Relaxed crystal structures

V2Pd (Fmmm), relaxed in r2SCAN:
{"group": "Fmmm", "cell": {"a": 3.279, "b": 4.124, "c": 12.204}, "sites": [["V", "8i", 0, 0, 0.3293], ["Pd", "4a", 0, 0, 0]]}

V2W (P-3m1), relaxed in r2SCAN:
{"group": "P-3m1", "cell": {"a": 4.268, "c": 2.689}, "sites": [["W", "1a", 0, 0, 0], ["V", "2d", "1/3", "2/3", 0.3257]]}

V2Re (P-3m1), relaxed in r2SCAN:
{"group": "P-3m1", "cell": {"a": 4.209, "c": 2.657}, "sites": [["Re", "1a", 0, 0, 0], ["V", "2d", "1/3", "2/3", 0.3298]]}

V2Re (I4/mmm), relaxed in r2SCAN:
{"group": "I4/mmm", "cell": {"a": 3.002, "c": 9.015}, "sites": [["V", "4e", 0, 0, 0.334], ["Re", "2a", 0, 0, 0]]}

V2Re (I4/mmm), relaxed in BEEF-vdW:
{"group": "I4/mmm", "cell": {"a": 3.02, "c": 9.066}, "sites": [["V", "4e", 0, 0, 0.3333], ["Re", "2a", 0, 0, 0]]}

V6Cr3H (P1), no spin, relaxed in r2SCAN:
{"group": "P1", "cell": {"a": 4.89, "b": 4.861, "c": 4.874, "alpha": 92.78, "beta": 93.34, "gamma": 93.32}, "sites": [["Cr", "1a", 0, 0, 0], ["Cr", "1a", 0.3478, 0.3467, 0.3498], ["Cr", "1a", 0.6809, 0.6723, 0.6716], ["V", "1a", 0.1188, 0.4474, 0.7798], ["V", "1a", 0.4585, 0.7662, 0.1152], ["V", "1a", 0.7893, 0.1092, 0.4453], ["V", "1a", 0.908, 0.5642, 0.2326], ["V", "1a", 0.5799, 0.2365, 0.8883], ["V", "1a", 0.2386, 0.8974, 0.565], ["H", "1a", 0.3305, 0.0961, 0.0958]]}

V2Mn (P-3m1), relaxed in r2SCAN:
{"group": "P-3m1", "cell": {"a": 4.118, "c": 2.616}, "sites": [["Mn", "1a", 0, 0, 0], ["V", "2d", "1/3", "2/3", 0.3277]]}
